Relaxed structures: Fm-3m Cu(100) on P63/mmc AgAlO2(10-10)

11 cells of Cu(100) on 2 of AgAlO2(10-10), with [013] along [1-210]; the film is strained by +2.9% and −2.7% in the plane and −0.1% along its normal. The learned potential PET-MAD placed the film on the substrate, for up to three pairs of terminations. DFT then relaxed up to 6 Å on each side of the interface, with the rest of the substrate held and the rest of the film rigid, and the same atoms of each slab alone.

The interface (Ag32Al32Cu77O64), relaxed in r2SCAN+rVV10:
205
Lattice="-5.7384 0 0 -2.8692 -12.2236 0 0 0 44.8" pbc="T T F"
Ag -5.736 -9.17 6.61
Ag -2.867 -9.17 6.61
O -5.739 -11.275 6.791
O -2.87 -11.275 6.791
O -5.74 -7.065 6.791
O -2.871 -7.065 6.791
Al -7.174 -12.012 7.628
Al -4.305 -12.012 7.628
Al -7.174 -6.329 7.627
Al -4.305 -6.329 7.627
O -5.74 -5.183 8.329
O -2.87 -5.183 8.329
Ag -5.737 -3.057 8.331
Ag -2.868 -3.057 8.331
O -5.74 -0.934 8.331
O -2.871 -0.934 8.331
Ag -7.173 -9.169 9.207
Ag -4.303 -9.169 9.207
O -7.173 -11.267 9.316
O -4.304 -11.267 9.316
O -7.173 -7.072 9.316
O -4.304 -7.072 9.316
Al -5.739 -6.089 10.08
Al -2.869 -6.089 10.08
Al -5.739 -0.024 10.08
Al -2.87 -0.024 10.08
O -4.303 -5.145 10.896
O -1.434 -5.145 10.896
Ag -4.303 -3.056 10.867
Ag -1.433 -3.056 10.867
O -4.304 -0.969 10.896
O -1.435 -0.969 10.896
O -5.738 -11.282 11.737
O -2.869 -11.282 11.737
Ag -5.737 -9.168 11.713
Ag -2.868 -9.168 11.713
O -5.739 -7.055 11.737
O -2.87 -7.055 11.737
Al -4.304 -6.112 12.558
Al -1.435 -6.112 12.558
Al -4.304 0 12.558
Al -1.435 0 12.558
O -5.738 -5.158 13.386
O -2.869 -5.158 13.386
Ag -5.738 -3.056 13.386
Ag -2.869 -3.056 13.386
O -5.738 -0.954 13.386
O -2.869 -0.954 13.386
O -7.173 -11.27 14.215
O -4.304 -11.27 14.215
Ag -7.173 -9.168 14.215
Ag -4.304 -9.168 14.215
O -7.173 -7.065 14.215
O -4.304 -7.065 14.215
Al -5.738 -6.112 15.043
Al -2.869 -6.112 15.043
Al -2.869 0 15.043
Al 0 0 15.043
O -4.304 -5.158 15.871
O -1.435 -5.158 15.871
Ag -4.304 -3.056 15.871
Ag -1.435 -3.056 15.871
O -4.304 -0.954 15.871
O -1.435 -0.954 15.871
O -5.738 -11.27 16.7
O -2.869 -11.27 16.7
Ag -5.738 -9.168 16.7
Ag -2.869 -9.168 16.7
O -5.738 -7.065 16.7
O -2.869 -7.065 16.7
Al -4.304 -6.112 17.528
Al -1.435 -6.112 17.528
Al -4.304 0 17.528
Al -1.435 0 17.528
O -5.738 -5.158 18.356
O -2.869 -5.158 18.356
Ag -5.738 -3.056 18.356
Ag -2.869 -3.056 18.356
O -5.738 -0.954 18.356
O -2.869 -0.954 18.356
O -7.173 -11.27 19.184
O -4.304 -11.27 19.184
Ag -7.173 -9.168 19.184
Ag -4.304 -9.168 19.184
O -7.173 -7.065 19.184
O -4.304 -7.065 19.184
Al -5.738 -6.112 20.013
Al -2.869 -6.112 20.013
Al -2.869 0 20.013
Al 0 0 20.013
Ag -1.434 -3.055 20.85
O -4.308 -5.15 20.857
O -1.44 -5.149 20.852
Ag -4.303 -3.055 20.858
O -4.299 -0.961 20.858
O -1.429 -0.961 20.853
O -5.729 -11.266 21.644
O -2.859 -11.265 21.644
O -5.746 -7.068 21.645
O -2.878 -7.069 21.646
Ag -5.738 -9.167 21.8
Ag -2.869 -9.167 21.797
Al -7.16 -12.153 22.474
Al -4.29 -12.162 22.467
Al -7.185 -6.17 22.467
Al -4.315 -6.179 22.474
O -5.761 -5.184 23.349
O -2.879 -5.191 23.354
Ag -2.855 -3.057 23.358
Ag -5.749 -3.05 23.358
O -5.726 -0.916 23.355
O -2.844 -0.922 23.35
O -7.148 -11.096 24.071
O -4.286 -11.128 24.055
O -7.188 -7.201 24.057
O -4.326 -7.232 24.073
Al -8.567 -12.055 24.864
Al -5.715 -12.072 24.859
Al -5.759 -6.255 24.86
Al -2.907 -6.272 24.864
Ag -4.277 -9.262 25.488
Ag -7.191 -9.065 25.488
Ag -4.302 -3.049 25.725
O -4.342 -5.58 25.835
Ag -1.432 -3.053 25.825
O -4.262 -0.52 25.835
O -1.486 -5.786 25.998
O -1.38 -0.317 25.998
Cu -4.588 -11.287 27.564
Cu -6.88 -7.041 27.564
Cu -8.031 -10.22 27.656
Cu -5.734 -9.164 27.681
Cu -3.436 -8.108 27.656
Cu -4.468 -5.852 27.717
Cu -2.06 -4.726 27.674
Cu -0.801 -1.379 27.672
Cu -4.131 -0.253 27.718
Cu -5.496 -3.59 27.88
Cu -3.103 -2.515 27.881
Cu -2.971 -11.911 29.439
Cu -6.362 -10.826 29.433
Cu -4.043 -9.738 29.441
Cu -7.425 -8.59 29.441
Cu -5.105 -7.502 29.433
Cu -2.758 -6.417 29.439
Cu -6.166 -5.33 29.48
Cu -3.774 -4.207 29.498
Cu -1.43 -3.052 29.52
Cu -4.825 -1.898 29.498
Cu -2.432 -0.774 29.48
Cu -8.063 -10.261 31.222
Cu -5.734 -9.164 31.225
Cu -3.404 -8.067 31.222
Cu -4.441 -5.85 31.248
Cu -2.088 -4.736 31.249
Cu -5.469 -3.616 31.242
Cu -3.129 -2.489 31.242
Cu -0.772 -1.369 31.249
Cu -4.157 -0.255 31.248
Cu -4.672 -11.369 31.252
Cu -6.795 -6.959 31.252
Cu -2.995 -11.942 33.01
Cu -6.386 -10.831 33.01
Cu -4.038 -9.72 33.01
Cu -7.429 -8.608 33.01
Cu -5.082 -7.497 33.01
Cu -2.734 -6.386 33.01
Cu -6.125 -5.275 33.01
Cu -3.777 -4.164 33.01
Cu -1.43 -3.052 33.01
Cu -4.821 -1.941 33.01
Cu -2.473 -0.83 33.01
Cu -4.691 -11.385 34.762
Cu -8.082 -10.274 34.762
Cu -5.734 -9.163 34.762
Cu -3.386 -8.052 34.762
Cu -6.777 -6.941 34.762
Cu -4.43 -5.829 34.762
Cu -2.082 -4.718 34.762
Cu -5.473 -3.607 34.762
Cu -3.126 -2.495 34.762
Cu -0.778 -1.384 34.762
Cu -4.169 -0.273 34.762
Cu -2.996 -11.942 36.538
Cu -6.387 -10.831 36.538
Cu -4.04 -9.72 36.538
Cu -7.43 -8.608 36.538
Cu -5.083 -7.497 36.538
Cu -2.736 -6.386 36.538
Cu -6.126 -5.275 36.538
Cu -3.779 -4.164 36.538
Cu -1.431 -3.052 36.538
Cu -4.822 -1.941 36.538
Cu -2.475 -0.83 36.538
Cu -4.693 -11.387 38.254
Cu -8.084 -10.275 38.254
Cu -5.736 -9.164 38.254
Cu -3.388 -8.053 38.254
Cu -6.779 -6.942 38.254
Cu -4.432 -5.83 38.254
Cu -2.084 -4.719 38.254
Cu -5.475 -3.608 38.254
Cu -3.128 -2.497 38.254
Cu -0.78 -1.385 38.254
Cu -4.171 -0.274 38.254

The strained slab of Fm-3m Cu(100) alone (Cu77), relaxed in r2SCAN+rVV10:
77
Lattice="-5.7384 0 0 -2.8692 -12.2236 0 0 0 24" pbc="T T F"
Cu -4.689 -11.385 6.758
Cu -8.081 -10.274 6.758
Cu -5.736 -9.165 6.759
Cu -3.384 -8.05 6.756
Cu -6.777 -6.942 6.758
Cu -4.43 -5.829 6.756
Cu -2.083 -4.719 6.758
Cu -5.473 -3.607 6.757
Cu -3.125 -2.496 6.758
Cu -0.775 -1.384 6.756
Cu -4.166 -0.272 6.758
Cu -2.992 -11.941 8.476
Cu -6.385 -10.831 8.477
Cu -4.034 -9.717 8.476
Cu -7.429 -8.61 8.477
Cu -5.08 -7.496 8.476
Cu -2.734 -6.386 8.477
Cu -6.125 -5.274 8.475
Cu -3.777 -4.162 8.476
Cu -1.427 -3.051 8.475
Cu -4.82 -1.939 8.476
Cu -2.469 -0.829 8.476
Cu -4.428 -5.829 10.249
Cu -2.081 -4.719 10.249
Cu -3.123 -2.497 10.249
Cu -4.687 -11.386 10.25
Cu -8.078 -10.276 10.251
Cu -5.731 -9.163 10.251
Cu -3.385 -8.052 10.25
Cu -6.774 -6.94 10.25
Cu -5.47 -3.607 10.251
Cu -0.776 -1.386 10.251
Cu -4.165 -0.274 10.25
Cu -2.992 -11.943 12.001
Cu -6.383 -10.831 12.001
Cu -4.035 -9.72 12.001
Cu -7.426 -8.609 12.001
Cu -5.078 -7.498 12.001
Cu -2.731 -6.386 12.001
Cu -6.122 -5.275 12.001
Cu -3.774 -4.164 12.001
Cu -1.427 -3.053 12.001
Cu -4.818 -1.942 12.001
Cu -2.47 -0.83 12.001
Cu -4.688 -11.386 13.752
Cu -8.078 -10.275 13.752
Cu -5.731 -9.163 13.752
Cu -3.383 -8.052 13.752
Cu -6.774 -6.941 13.752
Cu -4.427 -5.83 13.752
Cu -2.079 -4.718 13.752
Cu -5.47 -3.607 13.752
Cu -3.123 -2.496 13.752
Cu -0.775 -1.385 13.752
Cu -4.166 -0.274 13.752
Cu -2.993 -11.943 15.528
Cu -6.384 -10.831 15.528
Cu -4.037 -9.72 15.528
Cu -7.427 -8.609 15.528
Cu -5.08 -7.498 15.528
Cu -2.732 -6.386 15.528
Cu -6.123 -5.275 15.528
Cu -3.776 -4.164 15.528
Cu -1.428 -3.053 15.528
Cu -4.819 -1.942 15.528
Cu -2.472 -0.83 15.528
Cu -4.689 -11.387 17.244
Cu -8.08 -10.276 17.244
Cu -5.733 -9.165 17.244
Cu -3.385 -8.053 17.244
Cu -6.776 -6.942 17.244
Cu -4.429 -5.831 17.244
Cu -2.081 -4.72 17.244
Cu -5.472 -3.608 17.244
Cu -3.125 -2.497 17.244
Cu -0.777 -1.386 17.244
Cu -4.168 -0.275 17.244
